Relaxed surfaces of V3O4 (Fd-3m)

Miller indices refer to the conventional cell with roughly a = 8.4 Å. A slab's termination, or an adsorbate's site, needn't be the most stable one. Unless it was free, the lattice is the bulk crystal's, which may come from another functional.

A (100) slab (48 O and 36 V atoms, net moment 2 μB), relaxed in r2SCAN:
84
Lattice="8.3143 0 0 0 8.6188 0 0 0 27.0315" pbc="T T F"
O 0.073 0.231 8.211
O 8.189 4.332 8.197
O 2.053 6.661 8.215
V 8.084 6.882 8.187
O 4.023 8.577 8.233
O 6.305 2.337 8.289
O 4.209 4.646 8.344
V 8.288 2.271 8.364
O 6.124 6.489 8.399
V 4.104 6.579 8.365
V 2.075 0.103 8.485
O 1.882 2.145 8.465
V 6.166 4.342 8.473
V 1.323 5.143 9.116
V 5.207 1.099 9.176
O 0.02 6.474 10.185
V 0.001 0.02 10.297
V 4.194 4.327 10.331
O 6.258 0.009 10.399
O 2.043 0.092 10.422
O 0.063 2.105 10.354
V 2.153 2.16 10.406
O 4.175 2.245 10.357
O 6.215 4.456 10.43
O 4.221 6.447 10.352
V 6.269 6.52 10.437
O 2.164 4.245 10.522
V 7.266 3.194 11.43
V 3.114 7.501 11.474
V 8.278 6.492 12.343
V 4.099 2.188 12.391
O 4.078 4.279 12.406
O 0.004 4.425 12.432
O 6.237 6.585 12.449
O 8.231 8.581 12.353
V 6.168 0.044 12.461
O 4.133 0.122 12.482
O 6.152 2.134 12.517
O 2.068 2.253 12.457
V 2.027 4.331 12.527
O 2.002 6.43 12.547
V 1.033 1.013 13.49
V 5.179 5.366 13.492
O 0.049 6.432 14.409
V 4.206 0.037 14.524
O 6.238 0.123 14.499
O 4.221 2.128 14.452
O 8.305 2.257 14.514
V 0.026 4.335 14.452
O 2.051 4.423 14.548
O 4.138 6.582 14.542
V 6.273 2.186 14.571
O 6.287 4.281 14.579
V 2.09 6.49 14.627
O 2.143 8.582 14.632
V 3.096 3.182 15.531
V 7.274 7.504 15.504
O 8.191 4.265 16.466
O 4.125 0.002 16.596
O 0.015 0.109 16.56
O 1.994 2.105 16.624
V 8.213 2.174 16.561
O 6.188 2.261 16.601
V 6.177 4.332 16.637
O 4.169 4.425 16.554
O 6.167 6.423 16.591
V 4.133 6.506 16.566
V 2.059 0.018 16.69
O 2.044 6.474 16.784
V 5.171 1.112 17.794
V 0.756 5.165 17.86
V 8.277 0.106 18.497
O 0.149 2.172 18.502
V 4.224 4.314 18.505
V 2.041 2.251 18.613
O 6.076 4.52 18.578
O 4.176 6.382 18.61
V 6.264 6.611 18.592
O 4.064 2.387 18.68
O 2.211 4.325 18.745
O 6.35 0.037 18.759
O 1.971 0.258 18.796
O 0.057 6.669 18.775
V 2.272 6.927 18.773

A (111) slab (24 O and 18 V atoms, net moment 2 μB), relaxed in r2SCAN with the first 16 atoms held:
42
Lattice="5.8791 0 0 2.9396 5.2165 0 0 0 28.6192" pbc="T T F"
V 7.349 4.147 11.626
V 1.47 0.668 12.137
V 4.409 2.367 12.84
O 2.841 1.488 13.439
O 5.977 1.488 13.439
O 4.409 4.211 13.358
O 7.349 4.152 13.52
V 3.008 4.971 14.621
V 5.811 4.971 14.621
V 1.47 2.402 14.677
O 4.409 0.481 15.786
O 1.47 0.653 15.79
O 2.942 3.26 15.789
O 5.877 3.26 15.789
V 4.409 2.243 16.482
V 7.349 3.981 16.994
V 4.409 2.519 7.456
V 7.349 4.24 8.034
O 4.409 0.859 8.449
O 3.053 3.377 8.555
O 5.766 3.377 8.555
O 1.47 0.847 8.794
V 2.976 1.629 9.75
V 5.842 1.629 9.75
V 4.409 4.319 9.832
O 4.409 2.524 10.927
O 2.938 5.161 10.941
O 5.88 5.161 10.941
O 1.47 2.383 10.952
V 1.47 0.511 17.715
O 1.47 2.343 18.283
O 2.843 4.809 18.279
O 5.976 4.809 18.279
O 4.409 2.225 18.374
V 4.409 0.481 19.539
V 2.941 3.105 19.531
V 5.877 3.105 19.531
O 7.349 3.991 20.449
O 4.409 3.962 20.537
O 2.956 1.376 20.577
O 5.863 1.376 20.577
V 1.47 0.497 20.998

A (311) slab (40 O and 30 V atoms, net moment 2 μB), relaxed in r2SCAN with the first 24 atoms held:
70
Lattice="5.9877 0 0 -2.671 9.8918 0 0 0 26.5349" pbc="T T F"
V 3.174 7.186 11.081
V 4.54 0.48 11.358
O 3.041 3.534 11.626
O -1.291 8.481 11.629
O 1.703 8.482 11.627
O 0.195 3.548 11.71
V 1.69 4.893 12.31
O 0.303 6.321 12.842
O 1.542 1.466 12.884
O 3.148 6.248 12.886
O 4.535 1.408 13.01
V -1.125 9.498 13.244
V 3.066 2.765 13.509
V 1.798 7.648 13.48
V 0.072 2.724 13.596
V -1.233 5.909 13.873
O 1.596 4.019 14.144
O 4.589 4.02 14.141
O 3.256 8.964 14.14
O 0.41 8.978 14.225
V 4.576 0.431 14.824
O 0.047 1.786 15.401
O 3.189 1.859 15.357
O 1.757 6.896 15.399
V 4.434 4.126 7.763
O 3.114 5.477 7.806
O 4.428 0.517 7.855
O 0.012 5.225 7.864
O 1.475 0.496 8.045
V 1.749 8.722 8.403
V 0.003 1.68 8.499
V -1.328 6.637 8.538
V 2.951 1.638 8.577
V 1.602 4.957 8.762
O 1.529 3.027 9.106
O 0.162 7.973 9.071
O 4.5 2.913 9.232
O 3.299 8.04 9.186
V -1.187 9.36 9.764
O 0.109 0.897 10.365
O 2.922 0.852 10.402
O -1.345 5.931 10.418
O 1.649 5.843 10.472
V 4.639 4.072 10.764
V 1.57 2.238 10.965
V 0.188 7.213 10.992
O -1.237 6.854 15.523
V 1.757 5.048 15.743
V 4.685 3.156 15.985
V 3.273 8.198 16.029
V 0.296 8.154 16.122
V 1.654 1.474 16.427
O 0.116 4.533 16.601
O -1.185 9.452 16.604
O 3.317 4.512 16.675
O 1.822 9.487 16.666
V -1.23 5.872 17.358
O 4.603 2.386 17.9
O 3.429 7.32 17.881
O 1.67 2.489 17.975
O 0.144 7.282 17.98
V 4.559 0.485 18.377
V 0.193 3.752 18.394
V 3.145 3.737 18.493
V -1.129 8.834 18.456
V 1.814 6.745 18.737
O 1.698 4.912 19.048
O 4.648 4.779 19.058
O -2.622 9.818 19.096
O 0.418 9.826 19.079

A (310) slab (64 O and 48 V atoms), relaxed in r2SCAN:
112
Lattice="8.6188 0 0 0 13.1461 0 0 0 25.1647" pbc="T T F"
O 2.227 5.498 7.457
O 2.19 11.735 7.454
V 0.342 11.948 7.748
O 3.87 8.25 7.832
O 0.124 0.663 7.897
O 0.242 7.404 8.04
V 3.199 10.233 8.046
V 2.211 0.592 8.15
O 4.199 0.787 8.143
V 2.189 7.284 8.07
V 1.359 4.211 8.219
O 2.286 2.591 8.608
O 6.337 2.713 8.646
O 6.454 9.225 8.656
V 4.413 2.578 8.77
V 8.416 9.103 8.775
O 1.833 9.211 8.851
V 5.241 7.963 9.136
V 7.511 1.321 9.16
O 4.378 11.121 9.236
O 4.39 4.479 9.322
O 8.498 4.598 9.293
V 6.408 11.1 9.29
V 6.421 4.542 9.435
O 8.481 11.061 9.359
O 6.403 6.53 9.835
V 8.556 6.611 9.867
V 4.328 13.062 9.923
O 6.417 13.092 9.942
O 2.239 0.02 10.026
O 2.079 6.678 9.966
V 3.216 5.217 10.55
O 0.047 1.943 10.575
O 4.212 1.883 10.611
V 2.133 1.97 10.57
O 0.022 8.503 10.662
O 4.229 8.544 10.703
V 2.128 8.573 10.738
V 1.057 11.814 10.672
V 4.324 10.54 11.223
O 6.413 10.6 11.246
O 2.089 3.864 11.338
V 8.608 3.865 11.266
O 6.518 3.954 11.287
O 2.238 10.509 11.336
O 8.504 5.848 11.796
V 6.428 5.915 11.819
O 4.343 5.901 11.947
O 4.394 12.467 11.885
V 6.475 12.537 11.916
V 5.299 2.656 11.992
V 7.481 9.205 11.986
O 8.558 12.542 12.02
O 6.529 1.331 12.531
O 2.059 1.409 12.535
V 8.601 1.386 12.547
V 4.291 7.816 12.618
O 6.368 7.793 12.63
O 2.219 7.872 12.633
O 4.249 9.806 13.145
O 0.034 3.302 13.218
V 0.99 6.546 13.172
V 2.166 9.812 13.249
V 3.172 13.144 13.178
V 2.119 3.288 13.346
O 0.085 9.881 13.279
O 4.194 3.354 13.369
O 6.398 5.339 13.827
O 6.547 11.84 13.829
O 2.208 5.249 13.877
V 4.298 5.338 13.899
O 2.104 11.748 13.919
V 0.015 11.808 13.941
V 6.438 0.629 14.427
O 4.332 0.699 14.503
O 8.539 0.659 14.462
V 5.367 10.535 14.493
V 7.525 3.985 14.615
V 6.442 7.232 14.595
O 4.356 7.259 14.589
O 8.521 7.32 14.554
O 6.548 9.182 15.138
O 6.388 2.525 15.199
V 0.019 9.287 15.241
O 2.107 9.257 15.222
V 4.246 2.592 15.298
O 2.094 2.672 15.33
V 2.111 4.66 15.73
O 0.08 4.723 15.842
O 4.172 11.287 15.806
O 4.189 4.604 15.872
O 0.068 11.228 15.929
V 2.099 11.249 15.875
V 0.932 1.24 16.029
V 3.202 7.881 16.005
O 6.143 13.138 16.314
V 4.106 0.099 16.39
V 0.104 6.624 16.394
O 2.028 6.489 16.519
O 2.145 13.123 16.509
O 6.596 6.612 16.556
V 5.668 4.991 16.945
O 8.509 8.415 17.021
V 6.52 8.611 17.015
O 4.551 1.798 17.125
V 6.499 1.918 17.095
V 7.508 12.116 17.119
O 8.179 0.952 17.333
O 4.434 8.539 17.268
V 4.652 10.4 17.417
O 6.537 3.704 17.708
O 6.499 10.614 17.711
